Relaxed structures from a DFT study of an adlayer of Cp on Si-terminated NiSi2(111)

They can include metastable forms and reference structures, such as a clean host or a free molecule. Learned potentials proposed many of the starting structures, and made any amorphous part.

A slab (C20H20Ni36Si72), relaxed in rev-vdW-DF2 with the first 54 atoms held:
148
Lattice="11.5344 0 0 -5.7672 9.9891 0 0 0 30" pbc="T T F"
Si 0 2.22 6
Si 3.845 2.22 6
Si 7.69 2.22 6
Si -1.922 5.55 6
Si 1.922 5.55 6
Si 5.767 5.55 6
Si -3.845 8.879 6
Si 0 8.879 6
Si 3.845 8.879 6
Ni 1.922 1.11 6.785
Ni 5.767 1.11 6.785
Ni 9.612 1.11 6.785
Ni 0 4.44 6.785
Ni 3.845 4.44 6.785
Ni 7.69 4.44 6.785
Ni -1.922 7.769 6.785
Ni 1.922 7.769 6.785
Ni 5.767 7.769 6.785
Si 0 0 7.57
Si 3.845 0 7.57
Si 7.69 0 7.57
Si -1.922 3.33 7.57
Si 1.922 3.33 7.57
Si 5.767 3.33 7.57
Si -3.845 6.659 7.57
Si 0 6.659 7.57
Si 3.845 6.659 7.57
Si 1.922 1.11 9.139
Si 5.767 1.11 9.139
Si 9.612 1.11 9.139
Si 0 4.44 9.139
Si 3.845 4.44 9.139
Si 7.69 4.44 9.139
Si -1.922 7.769 9.139
Si 1.922 7.769 9.139
Si 5.767 7.769 9.139
Ni 0 0 9.924
Ni 3.845 0 9.924
Ni 7.69 0 9.924
Ni -1.922 3.33 9.924
Ni 1.922 3.33 9.924
Ni 5.767 3.33 9.924
Ni -3.845 6.659 9.924
Ni 0 6.659 9.924
Ni 3.845 6.659 9.924
Si 0 2.22 10.709
Si 3.845 2.22 10.709
Si 7.69 2.22 10.709
Si -1.922 5.55 10.709
Si 1.922 5.55 10.709
Si 5.767 5.55 10.709
Si -3.845 8.879 10.709
Si 0 8.879 10.709
Si 3.845 8.879 10.709
Si -1.879 3.31 12.296
Si 1.936 3.312 12.283
Si 5.805 3.331 12.283
Si 0.032 6.63 12.283
Si -3.832 6.657 12.297
Si 3.868 6.658 12.303
Si -5.751 9.977 12.307
Si -1.905 9.97 12.274
Si 2 9.955 12.291
Ni 3.861 2.215 13.022
Ni 7.751 2.188 13.032
Ni -1.899 5.534 13.048
Ni 1.944 5.527 13.029
Ni 5.781 5.552 13.027
Ni 0.058 8.846 13.006
Ni -3.829 8.883 13.029
Ni 0.027 2.2 13.065
Ni 3.895 8.858 13.125
Si 5.799 1.089 13.624
Si 3.866 4.438 13.841
Si 7.705 4.416 13.791
Si -1.892 7.772 13.761
Si 1.947 1.1 13.879
Si 9.669 1.097 13.95
Si 0.033 4.417 13.859
Si 1.967 7.723 13.88
Si 5.827 7.749 13.916
Si 3.935 2.195 15.405
Si -1.874 5.553 15.435
Si 0.115 8.837 15.418
Si 0.08 2.192 15.541
Si 7.856 2.212 15.508
Si 1.975 5.502 15.483
Si 5.805 5.532 15.492
Si -3.79 8.879 15.501
Si 3.955 8.824 15.645
Ni 5.93 1.104 15.794
Ni 7.683 4.397 16.031
Ni -1.842 7.85 15.99
Ni 0.039 4.43 16.133
Ni 3.897 4.398 16.109
Ni 2.048 1.105 16.162
Ni 1.977 7.691 16.159
Ni 5.912 7.708 16.196
Ni 9.71 1.089 16.258
Si 4.08 0.057 16.887
Si 5.781 3.2 16.892
Si 1.908 9.954 16.916
Si 1.968 3.32 16.952
Si -3.569 6.543 16.995
Si -0.089 6.639 17.04
Si 3.934 6.582 16.998
Si -1.917 3.499 17.086
Si -5.61 9.964 17.058
C 5.169 0.62 18.437
C 6.624 0.064 18.622
C 5.375 2.164 18.609
C -2.535 6.002 18.6
C -2.299 4.466 18.824
C -1.103 6.607 18.794
H 4.468 2.685 18.953
C 3.884 6.68 18.957
H 0.879 9.017 18.995
C -5.565 9.888 19.038
H -1.133 7.657 19.126
H 3.513 7.713 19.101
H 8.334 3.963 19.196
H 1.935 5.527 19.192
H -1.018 1.78 19.323
H 5.199 9.134 19.255
H 4.626 0.3 19.35
H -3.675 8.654 19.381
C 7.223 1.059 19.545
C -0.073 1.272 19.502
C 6.524 2.217 19.541
C 2.974 5.637 19.493
H -3.116 6.331 19.487
H 6.084 6.991 19.477
C -4.195 9.602 19.519
C 5.186 6.394 19.613
C -1.168 4.482 19.796
C -0.519 5.664 19.79
C 2.06 0.735 20.128
H 8.142 0.879 20.107
C 1.051 1.77 20.1
H 6.781 3.107 20.113
C 3.675 4.826 20.334
H -0.903 3.631 20.422
C 5.044 5.303 20.415
H 0.343 5.907 20.413
H 1.177 2.776 20.497
H 3.049 0.85 20.572
H 3.286 3.951 20.856
H 5.822 4.867 21.042

A slab (C20H20Ni36Si72), relaxed in rev-vdW-DF2 with the first 54 atoms held:
148
Lattice="11.5344 0 0 -5.7672 9.9891 0 0 0 30" pbc="T T F"
Si 0 2.22 6
Si 3.845 2.22 6
Si 7.69 2.22 6
Si -1.922 5.55 6
Si 1.922 5.55 6
Si 5.767 5.55 6
Si -3.845 8.879 6
Si 0 8.879 6
Si 3.845 8.879 6
Ni 1.922 1.11 6.785
Ni 5.767 1.11 6.785
Ni 9.612 1.11 6.785
Ni 0 4.44 6.785
Ni 3.845 4.44 6.785
Ni 7.69 4.44 6.785
Ni -1.922 7.769 6.785
Ni 1.922 7.769 6.785
Ni 5.767 7.769 6.785
Si 0 0 7.57
Si 3.845 0 7.57
Si 7.69 0 7.57
Si -1.922 3.33 7.57
Si 1.922 3.33 7.57
Si 5.767 3.33 7.57
Si -3.845 6.659 7.57
Si 0 6.659 7.57
Si 3.845 6.659 7.57
Si 1.922 1.11 9.139
Si 5.767 1.11 9.139
Si 9.612 1.11 9.139
Si 0 4.44 9.139
Si 3.845 4.44 9.139
Si 7.69 4.44 9.139
Si -1.922 7.769 9.139
Si 1.922 7.769 9.139
Si 5.767 7.769 9.139
Ni 0 0 9.924
Ni 3.845 0 9.924
Ni 7.69 0 9.924
Ni -1.922 3.33 9.924
Ni 1.922 3.33 9.924
Ni 5.767 3.33 9.924
Ni -3.845 6.659 9.924
Ni 0 6.659 9.924
Ni 3.845 6.659 9.924
Si 0 2.22 10.709
Si 3.845 2.22 10.709
Si 7.69 2.22 10.709
Si -1.922 5.55 10.709
Si 1.922 5.55 10.709
Si 5.767 5.55 10.709
Si -3.845 8.879 10.709
Si 0 8.879 10.709
Si 3.845 8.879 10.709
Si -1.886 3.309 12.29
Si 1.917 3.297 12.299
Si 5.801 3.335 12.288
Si 0.031 6.633 12.28
Si 3.888 6.647 12.299
Si -3.807 6.668 12.293
Si -5.73 9.956 12.302
Si -1.922 9.964 12.277
Si 1.969 9.964 12.281
Ni 3.846 2.205 12.997
Ni -1.892 5.54 13.007
Ni 1.959 5.531 13.04
Ni 5.824 5.556 13.036
Ni 0.018 8.841 13.01
Ni -0.002 2.156 13.095
Ni 7.745 2.201 13.05
Ni -3.808 8.873 13.103
Ni 3.885 8.864 13.055
Si 5.775 1.089 13.603
Si 0.019 4.413 13.774
Si 3.896 4.421 13.781
Si 7.743 4.436 13.837
Si 1.951 7.76 13.817
Si 1.953 1.109 13.924
Si 9.629 1.063 13.945
Si -1.89 7.73 13.871
Si 5.801 7.756 13.879
Si 3.826 2.239 15.449
Si 1.99 5.539 15.428
Si 0.016 8.833 15.406
Si 7.737 2.189 15.453
Si -1.844 5.527 15.458
Si 5.883 5.557 15.505
Si 3.897 8.819 15.515
Si 0 2.138 15.554
Si -3.76 8.833 15.56
Ni 5.731 1.11 15.769
Ni 0.041 4.372 16.006
Ni 3.986 4.419 16.016
Ni 7.789 4.404 16.107
Ni 1.945 7.779 16.081
Ni 1.982 1.122 16.224
Ni -1.834 7.697 16.157
Ni 5.816 7.753 16.155
Ni 9.542 1 16.316
Si 5.859 3.218 16.847
Si 7.461 0.017 16.915
Si -1.788 9.968 16.896
Si -1.835 3.349 16.951
Si 0.13 6.536 17.008
Si -3.762 6.612 17.023
Si 3.822 6.564 16.963
Si -5.673 9.945 16.968
Si 2.015 3.67 17.115
C 9.698 1.034 18.397
C 6.42 0.698 18.47
C 4.971 0.132 18.621
C 6.181 2.251 18.585
C 2.022 4.98 18.664
C 11.035 0.375 18.772
C 9.818 2.522 18.75
C 0.789 5.939 18.796
C 3.244 5.96 18.77
H 8.864 0.546 18.911
H 7.049 2.782 19
H 6.363 6.503 19.002
C 7.452 6.682 18.98
H -0.828 9.095 19.012
H 4.128 5.478 19.22
H -4.031 8.952 19.203
H 8.973 2.901 19.343
H -0.089 5.466 19.26
H 5.169 9.423 19.337
H 6.937 0.41 19.413
C 4.973 2.326 19.448
C 4.31 1.151 19.474
C 0.248 1.448 19.474
C -0.415 2.622 19.46
C -3.635 7.989 19.519
H 2.046 4.361 19.583
H 8.158 4.617 19.593
C 1.341 7.085 19.575
C 2.69 7.097 19.563
C -3.267 5.69 19.713
H 1.229 1.297 19.927
H 4.651 3.244 19.944
H -0.057 3.543 19.917
H 3.365 0.973 19.99
H 0.711 7.856 20.025
H 3.316 7.88 19.999
C -2.628 7.772 20.416
C -2.401 6.345 20.538
H -2.079 8.538 20.964
H -1.664 5.884 21.196

A slab (C20H20Ni36Si72), relaxed in rev-vdW-DF2 with the first 54 atoms held:
148
Lattice="11.5344 0 0 -5.7672 9.9891 0 0 0 30" pbc="T T F"
Si 0 2.22 6
Si 3.845 2.22 6
Si 7.69 2.22 6
Si -1.922 5.55 6
Si 1.922 5.55 6
Si 5.767 5.55 6
Si -3.845 8.879 6
Si 0 8.879 6
Si 3.845 8.879 6
Ni 1.922 1.11 6.785
Ni 5.767 1.11 6.785
Ni 9.612 1.11 6.785
Ni 0 4.44 6.785
Ni 3.845 4.44 6.785
Ni 7.69 4.44 6.785
Ni -1.922 7.769 6.785
Ni 1.922 7.769 6.785
Ni 5.767 7.769 6.785
Si 0 0 7.57
Si 3.845 0 7.57
Si 7.69 0 7.57
Si -1.922 3.33 7.57
Si 1.922 3.33 7.57
Si 5.767 3.33 7.57
Si -3.845 6.659 7.57
Si 0 6.659 7.57
Si 3.845 6.659 7.57
Si 1.922 1.11 9.139
Si 5.767 1.11 9.139
Si 9.612 1.11 9.139
Si 0 4.44 9.139
Si 3.845 4.44 9.139
Si 7.69 4.44 9.139
Si -1.922 7.769 9.139
Si 1.922 7.769 9.139
Si 5.767 7.769 9.139
Ni 0 0 9.924
Ni 3.845 0 9.924
Ni 7.69 0 9.924
Ni -1.922 3.33 9.924
Ni 1.922 3.33 9.924
Ni 5.767 3.33 9.924
Ni -3.845 6.659 9.924
Ni 0 6.659 9.924
Ni 3.845 6.659 9.924
Si 0 2.22 10.709
Si 3.845 2.22 10.709
Si 7.69 2.22 10.709
Si -1.922 5.55 10.709
Si 1.922 5.55 10.709
Si 5.767 5.55 10.709
Si -3.845 8.879 10.709
Si 0 8.879 10.709
Si 3.845 8.879 10.709
Si 0.03 0 12.277
Si -1.877 3.315 12.3
Si 1.946 3.322 12.302
Si 5.766 3.291 12.3
Si -3.792 6.632 12.289
Si 0.058 6.633 12.294
Si 3.852 6.621 12.275
Si -1.893 9.978 12.29
Si 1.943 9.979 12.28
Ni 7.726 2.207 13.04
Ni -1.852 5.535 13.034
Ni 5.785 5.509 13.003
Ni -3.801 8.879 13.049
Ni 0.036 8.854 13.009
Ni 3.848 8.861 13.004
Ni 0.045 2.2 13.056
Ni 3.823 2.192 13.096
Ni 1.969 5.526 13.103
Si 5.781 7.741 13.599
Si 5.787 1.085 13.773
Si 9.652 1.08 13.818
Si 7.732 4.437 13.78
Si -1.865 7.755 13.834
Si 1.928 1.083 13.947
Si 0.04 4.412 13.877
Si 3.894 4.405 13.927
Si 1.938 7.756 13.864
Si 7.77 2.18 15.429
Si -3.792 8.834 15.449
Si 3.873 8.813 15.397
Si 0.03 2.188 15.512
Si 5.832 5.417 15.458
Si -1.8 5.54 15.504
Si 0.076 8.856 15.466
Si 3.828 2.157 15.551
Si 1.986 5.541 15.559
Ni 5.807 7.634 15.764
Ni 5.785 1.079 16.004
Ni 7.801 4.466 16.017
Ni 9.688 1.019 16.08
Ni -1.848 7.769 16.104
Ni 0.072 4.381 16.152
Ni 3.944 4.377 16.227
Ni 1.964 7.777 16.151
Ni 1.849 1.001 16.317
Si -3.843 6.696 16.848
Si 3.953 6.685 16.89
Si 5.722 9.683 16.91
Si 7.704 0.077 17.007
Si 1.988 3.33 16.97
Si 9.575 3.254 16.966
Si 0.057 6.651 17.011
Si -1.807 9.957 16.95
Si 6.161 3.141 17.115
C 1.96 1.119 18.397
C 5.784 8.448 18.466
C 4.571 7.473 18.614
C 7.01 7.467 18.583
C 7.297 2.494 18.666
C 3.31 0.484 18.752
C 7.51 0.946 18.796
C 2.052 2.606 18.773
C 8.756 3.061 18.774
H 1.122 0.636 18.91
H -0.731 5.475 18.985
C -0.044 6.338 18.967
H -3.632 7.957 18.998
H 3.665 7.957 19.002
H 8.782 4.069 19.221
H 1.962 5.273 19.186
H 6.661 0.422 19.259
H 1.185 2.989 19.336
H -2.546 9.551 19.345
C 6.473 6.384 19.448
H 5.789 9.039 19.409
C 4.043 1.563 19.462
C 3.354 2.722 19.476
C 1.315 6.087 19.507
C 5.123 6.394 19.471
C 8.778 0.851 19.576
C 9.463 2.012 19.566
H 6.772 2.824 19.584
H -1.503 7.957 19.587
C -0.512 7.531 19.704
H 5.019 1.417 19.922
H 3.709 3.648 19.93
H 7.108 5.647 19.945
H -1.081 2.163 20.002
H 4.498 5.664 19.987
H 3.363 9.908 20.025
C 1.616 7.068 20.407
C 0.482 7.964 20.532
H 2.552 7.172 20.957
H 0.438 8.828 21.195

A slab (C25H25Ni36Si72), relaxed in rev-vdW-DF2 with the first 54 atoms held:
158
Lattice="11.5344 0 0 -5.7672 9.9891 0 0 0 30" pbc="T T F"
Si 0 2.22 6
Si 3.845 2.22 6
Si 7.69 2.22 6
Si -1.922 5.55 6
Si 1.922 5.55 6
Si 5.767 5.55 6
Si -3.845 8.879 6
Si 0 8.879 6
Si 3.845 8.879 6
Ni 1.922 1.11 6.785
Ni 5.767 1.11 6.785
Ni 9.612 1.11 6.785
Ni 0 4.44 6.785
Ni 3.845 4.44 6.785
Ni 7.69 4.44 6.785
Ni -1.922 7.769 6.785
Ni 1.922 7.769 6.785
Ni 5.767 7.769 6.785
Si 0 0 7.57
Si 3.845 0 7.57
Si 7.69 0 7.57
Si -1.922 3.33 7.57
Si 1.922 3.33 7.57
Si 5.767 3.33 7.57
Si -3.845 6.659 7.57
Si 0 6.659 7.57
Si 3.845 6.659 7.57
Si 1.922 1.11 9.139
Si 5.767 1.11 9.139
Si 9.612 1.11 9.139
Si 0 4.44 9.139
Si 3.845 4.44 9.139
Si 7.69 4.44 9.139
Si -1.922 7.769 9.139
Si 1.922 7.769 9.139
Si 5.767 7.769 9.139
Ni 0 0 9.924
Ni 3.845 0 9.924
Ni 7.69 0 9.924
Ni -1.922 3.33 9.924
Ni 1.922 3.33 9.924
Ni 5.767 3.33 9.924
Ni -3.845 6.659 9.924
Ni 0 6.659 9.924
Ni 3.845 6.659 9.924
Si 0 2.22 10.709
Si 3.845 2.22 10.709
Si 7.69 2.22 10.709
Si -1.922 5.55 10.709
Si 1.922 5.55 10.709
Si 5.767 5.55 10.709
Si -3.845 8.879 10.709
Si 0 8.879 10.709
Si 3.845 8.879 10.709
Si -1.89 3.303 12.299
Si 1.955 3.312 12.282
Si 5.805 3.292 12.289
Si 0.029 6.642 12.289
Si 3.872 6.649 12.273
Si -3.796 6.661 12.293
Si 1.924 9.946 12.3
Si -5.748 9.986 12.293
Si -1.879 9.963 12.297
Ni 3.883 2.186 13.042
Ni 7.716 2.164 13.038
Ni -1.879 5.535 13.029
Ni 1.958 5.544 13.003
Ni 5.806 5.527 13.012
Ni 3.852 8.861 13.025
Ni 0.044 2.213 13.057
Ni 0.013 8.831 13.107
Ni -3.807 8.898 13.051
Si 7.74 4.403 13.747
Si 5.792 7.76 13.739
Si 9.651 1.083 13.829
Si 3.872 4.422 13.768
Si 1.962 1.107 13.869
Si 5.799 1.071 13.872
Si 0.041 4.449 13.85
Si -1.92 7.729 13.903
Si 1.954 7.739 13.882
Si 2.011 5.547 15.402
Si 5.871 5.49 15.377
Si 7.746 2.094 15.525
Si 0.038 2.214 15.476
Si 3.93 2.16 15.457
Si -1.856 5.489 15.529
Si 3.864 8.816 15.484
Si -3.803 8.889 15.483
Si 0.03 8.749 15.58
Ni 7.818 4.309 15.968
Ni 3.943 4.397 16.011
Ni 5.819 7.748 15.966
Ni 9.701 1.046 16.09
Ni 0.094 4.438 16.122
Ni 5.8 1.02 16.151
Ni 1.973 1.157 16.191
Ni -1.989 7.678 16.188
Ni 1.997 7.691 16.169
Si 2.043 3.417 16.785
Si 5.872 3.361 16.892
Si 5.803 9.881 16.867
Si -1.828 3.264 17.019
Si 7.458 6.426 17.043
Si 4.032 6.568 16.977
Si -1.877 9.901 16.971
Si 1.982 9.909 17.002
Si 0.025 6.618 17.055
C 1.908 1.166 18.267
C 6.354 5.731 18.592
C 0.71 0.293 18.662
C 3.17 0.432 18.731
C 6.136 4.181 18.669
H 8.344 1.335 18.753
H 1.83 2.154 18.75
C 4.901 6.289 18.764
H -0.06 8.212 18.793
C 7.948 0.308 18.893
H 0.605 3.976 18.942
H -1.918 4.694 18.913
C -0.064 7.109 18.944
C -1.637 3.622 18.98
H -0.094 0.869 19.145
H 7.016 3.67 19.064
H 3.919 1.095 19.187
H 4.881 7.278 19.245
H 4.179 9.284 19.281
H 2.134 6.921 19.414
C -0.23 3.505 19.452
C 4.918 4.059 19.514
H 6.906 6.005 19.514
H -2.256 6.816 19.498
C -4.461 9.246 19.543
H 5.851 0.886 19.562
C 4.231 5.217 19.562
C -3.117 9.356 19.619
C 3.182 9.505 19.649
C 1.121 6.713 19.742
C 6.769 0.354 19.798
C -1.216 6.697 19.792
H 4.591 3.119 19.967
C 9.128 2.956 20.077
H 3.266 5.339 20.051
H 6.48 8.522 20.106
H 8.05 2.883 20.163
H -2.47 8.745 20.246
C -0.19 2.831 20.632
C 0.71 6.167 20.917
C 2.655 9.158 20.854
C 1.302 9.681 20.949
C 9.991 2.496 21.024
C -0.743 6.161 20.95
H 0.708 2.605 21.21
H 3.151 8.57 21.627
H 1.351 5.785 21.713
H -1.348 5.749 21.758
H 0.641 9.548 21.805
H 9.706 1.97 21.934

A slab (C25H25Ni36Si72), relaxed in rev-vdW-DF2 with the first 54 atoms held:
158
Lattice="11.5344 0 0 -5.7672 9.9891 0 0 0 30" pbc="T T F"
Si 0 2.22 6
Si 3.845 2.22 6
Si 7.69 2.22 6
Si -1.922 5.55 6
Si 1.922 5.55 6
Si 5.767 5.55 6
Si -3.845 8.879 6
Si 0 8.879 6
Si 3.845 8.879 6
Ni 1.922 1.11 6.785
Ni 5.767 1.11 6.785
Ni 9.612 1.11 6.785
Ni 0 4.44 6.785
Ni 3.845 4.44 6.785
Ni 7.69 4.44 6.785
Ni -1.922 7.769 6.785
Ni 1.922 7.769 6.785
Ni 5.767 7.769 6.785
Si 0 0 7.57
Si 3.845 0 7.57
Si 7.69 0 7.57
Si -1.922 3.33 7.57
Si 1.922 3.33 7.57
Si 5.767 3.33 7.57
Si -3.845 6.659 7.57
Si 0 6.659 7.57
Si 3.845 6.659 7.57
Si 1.922 1.11 9.139
Si 5.767 1.11 9.139
Si 9.612 1.11 9.139
Si 0 4.44 9.139
Si 3.845 4.44 9.139
Si 7.69 4.44 9.139
Si -1.922 7.769 9.139
Si 1.922 7.769 9.139
Si 5.767 7.769 9.139
Ni 0 0 9.924
Ni 3.845 0 9.924
Ni 7.69 0 9.924
Ni -1.922 3.33 9.924
Ni 1.922 3.33 9.924
Ni 5.767 3.33 9.924
Ni -3.845 6.659 9.924
Ni 0 6.659 9.924
Ni 3.845 6.659 9.924
Si 0 2.22 10.709
Si 3.845 2.22 10.709
Si 7.69 2.22 10.709
Si -1.922 5.55 10.709
Si 1.922 5.55 10.709
Si 5.767 5.55 10.709
Si -3.845 8.879 10.709
Si 0 8.879 10.709
Si 3.845 8.879 10.709
Si -1.888 3.294 12.296
Si 1.963 3.301 12.28
Si 5.809 3.302 12.292
Si -3.81 6.643 12.292
Si 0.015 6.643 12.282
Si 3.881 6.636 12.267
Si -5.727 9.963 12.283
Si -1.884 9.973 12.293
Si 1.951 9.968 12.291
Ni -1.898 5.512 13.049
Ni 1.95 5.533 13.001
Ni 5.803 5.525 13.032
Ni 3.88 8.851 13.021
Ni 0.052 2.183 13.051
Ni 3.887 2.199 13.063
Ni 7.727 2.187 13.061
Ni -3.801 8.876 13.074
Ni 0.034 8.861 13.055
Si 9.649 1.077 13.822
Si 0.036 4.415 13.797
Si 3.88 4.427 13.811
Si -1.881 7.735 13.846
Si 1.957 7.747 13.799
Si 5.809 7.742 13.818
Si 1.979 1.093 13.888
Si 5.805 1.087 13.886
Si 7.712 4.404 13.867
Si 1.949 5.543 15.367
Si 5.833 5.488 15.444
Si 3.892 8.828 15.421
Si 0.068 2.152 15.46
Si 3.947 2.198 15.495
Si -1.903 5.466 15.49
Si -3.764 8.847 15.485
Si 0.067 8.817 15.513
Si 7.751 2.134 15.555
Ni 0.05 4.375 16.049
Ni 9.698 1.035 16.082
Ni 3.88 4.433 16.074
Ni 7.705 4.355 16.148
Ni -1.86 7.687 16.117
Ni 1.983 7.726 16.062
Ni 5.839 7.712 16.084
Ni 2.023 1.122 16.217
Ni 5.821 1.06 16.173
Si 1.957 3.395 16.793
Si 3.889 6.656 16.806
Si -1.865 3.254 16.935
Si -3.793 6.597 16.946
Si 5.818 9.89 16.877
Si 0.071 6.568 16.958
Si -1.818 9.87 16.95
Si 1.994 9.906 16.999
Si 5.778 3.305 17.097
C 2.022 1.038 18.305
C 0.782 0.203 18.656
C 3.245 0.213 18.736
H 4.05 3.579 18.706
H -1.524 4.707 18.738
H 2.019 2.014 18.817
C -1.741 3.623 18.828
H 5.292 5.974 18.791
C 7.984 0.039 18.924
C 0.351 6.694 18.87
H 0.557 7.79 18.904
H 8.176 1.135 18.991
C 5.126 3.69 18.961
H 2.53 6.011 18.987
H 4.36 9.252 19.011
H 0.013 0.77 19.201
H 3.992 0.796 19.29
H 0.379 2.979 19.29
H 7.616 3.846 19.408
C 5.376 5.09 19.42
C 1.536 5.986 19.43
C -4.449 9.035 19.411
C -3.101 9.065 19.488
C 3.378 9.272 19.469
C -0.667 2.939 19.58
C 8.58 3.415 19.653
H -1.763 6.706 19.743
H 5.855 0.031 19.754
C -0.727 6.401 19.86
H 6.452 8.272 19.869
C 1.113 9.682 19.865
H -2.49 8.36 20.046
H 5.35 1.801 20.244
C 5.415 2.88 20.182
C 1.196 5.413 20.616
C 3.004 8.628 20.608
C -1.199 2.385 20.705
C 5.716 5.08 20.738
C 8.917 2.683 20.753
C -0.206 5.679 20.888
C 1.604 8.902 20.867
C 5.719 3.71 21.215
H 3.639 7.99 21.223
H 1.869 4.854 21.267
H 5.955 5.955 21.343
H -0.655 1.816 21.461
H 8.236 2.355 21.537
H 1.03 8.494 21.698
H -0.757 5.318 21.756
H 5.94 3.401 22.237

A slab (C30H30Ni36Si72), relaxed in rev-vdW-DF2 with the first 54 atoms held:
168
Lattice="11.5344 0 0 -5.7672 9.9891 0 0 0 30" pbc="T T F"
Si 0 2.22 6
Si 3.845 2.22 6
Si 7.69 2.22 6
Si -1.922 5.55 6
Si 1.922 5.55 6
Si 5.767 5.55 6
Si -3.845 8.879 6
Si 0 8.879 6
Si 3.845 8.879 6
Ni 1.922 1.11 6.785
Ni 5.767 1.11 6.785
Ni 9.612 1.11 6.785
Ni 0 4.44 6.785
Ni 3.845 4.44 6.785
Ni 7.69 4.44 6.785
Ni -1.922 7.769 6.785
Ni 1.922 7.769 6.785
Ni 5.767 7.769 6.785
Si 0 0 7.57
Si 3.845 0 7.57
Si 7.69 0 7.57
Si -1.922 3.33 7.57
Si 1.922 3.33 7.57
Si 5.767 3.33 7.57
Si -3.845 6.659 7.57
Si 0 6.659 7.57
Si 3.845 6.659 7.57
Si 1.922 1.11 9.139
Si 5.767 1.11 9.139
Si 9.612 1.11 9.139
Si 0 4.44 9.139
Si 3.845 4.44 9.139
Si 7.69 4.44 9.139
Si -1.922 7.769 9.139
Si 1.922 7.769 9.139
Si 5.767 7.769 9.139
Ni 0 0 9.924
Ni 3.845 0 9.924
Ni 7.69 0 9.924
Ni -1.922 3.33 9.924
Ni 1.922 3.33 9.924
Ni 5.767 3.33 9.924
Ni -3.845 6.659 9.924
Ni 0 6.659 9.924
Ni 3.845 6.659 9.924
Si 0 2.22 10.709
Si 3.845 2.22 10.709
Si 7.69 2.22 10.709
Si -1.922 5.55 10.709
Si 1.922 5.55 10.709
Si 5.767 5.55 10.709
Si -3.845 8.879 10.709
Si 0 8.879 10.709
Si 3.845 8.879 10.709
Si -1.891 3.324 12.303
Si 1.941 3.326 12.282
Si 5.812 3.287 12.277
Si -3.798 6.638 12.286
Si 0.024 6.664 12.303
Si 3.864 6.66 12.282
Si -1.887 9.934 12.299
Si 1.936 9.948 12.313
Si -5.753 9.977 12.299
Ni 0.027 2.228 13.042
Ni 3.888 2.176 13.001
Ni 7.726 2.175 13.034
Ni 5.803 5.522 12.998
Ni 1.94 5.558 13.012
Ni -3.821 8.835 13.036
Ni -1.872 5.555 13.065
Ni 0.018 8.855 13.122
Ni 3.866 8.859 13.054
Si 1.955 1.078 13.7
Si 3.858 4.419 13.678
Si 7.739 4.415 13.741
Si 9.646 1.089 13.841
Si 5.786 7.735 13.798
Si 5.806 1.092 13.871
Si 0.038 4.451 13.877
Si 1.948 7.748 13.902
Si -1.912 7.753 13.964
Si 3.852 2.092 15.387
Si 5.801 5.46 15.358
Si 7.741 2.148 15.516
Si 0.034 2.251 15.498
Si 1.987 5.545 15.466
Si -3.88 8.77 15.499
Si 3.876 8.854 15.535
Si -1.856 5.541 15.566
Si 0.011 8.808 15.629
Ni 1.887 1.016 15.908
Ni 3.849 4.31 15.88
Ni 7.782 4.366 15.961
Ni 9.685 1.09 16.103
Ni 5.744 7.641 16.058
Ni 5.801 1.089 16.151
Ni 0.099 4.459 16.154
Ni 1.99 7.714 16.182
Ni -1.973 7.743 16.274
Si 2.028 3.236 16.86
Si 5.805 3.498 16.901
Si -5.724 9.937 16.897
Si 3.736 0.076 17.023
Si -1.86 3.304 16.951
Si 3.932 6.441 16.963
Si 1.957 9.95 16.985
Si 7.517 6.438 17.064
Si 0.03 6.643 17.113
H 4.465 1.878 18.132
C 5.678 4.618 18.519
C 3.557 1.325 18.561
C 2.386 2.357 18.599
H -3.516 8.419 18.627
H 1.439 1.781 18.668
H -2.002 4.881 18.673
C 4.395 5.495 18.691
H 8.651 1.109 18.779
C -1.842 3.791 18.842
C 6.826 5.642 18.818
H 0.269 8.236 18.828
H 5.414 8.602 18.763
C -5.498 9.525 18.789
C 7.935 0.266 18.894
H 3.506 4.888 18.922
C 0.042 7.162 19.015
H 0.367 4.046 19.11
H 7.719 5.164 19.228
C -4.156 9.059 19.23
H 6.181 1.587 19.444
H 5.662 3.938 19.4
H 3.611 8.578 19.387
H -2.166 7.406 19.538
H 7.642 3.163 19.643
C -0.55 3.675 19.552
H 2.132 6.469 19.556
C 6.824 0.763 19.74
C 2.796 9.204 19.725
C 8.706 3.261 19.822
C 4.823 6.394 19.8
C -1.188 7.051 19.848
C 11.327 0.348 19.942
C 2.545 2.994 19.924
C 1.094 6.546 19.862
C 6.169 6.484 19.855
H 10.377 0.861 19.975
C 3.895 1.16 19.964
H 4.537 0.372 20.341
H 1.982 3.858 20.269
H 4.137 6.902 20.479
C -3.942 9.455 20.517
H 6.722 7.072 20.583
C 3.394 2.238 20.712
C -0.764 3.21 20.808
C 6.865 0.132 20.946
C 2.179 9.155 20.934
C 0.696 0.261 20.955
C 9.357 2.935 20.973
C 0.549 6.159 21.045
C -0.869 6.475 21.039
H -3.102 9.154 21.143
H -0.007 3.063 21.577
H 6.211 0.317 21.799
H 3.6 2.418 21.768
H 2.423 8.484 21.756
H 0.595 0.714 21.941
H 8.893 2.515 21.867
H 1.076 5.679 21.871
H -1.563 6.257 21.851
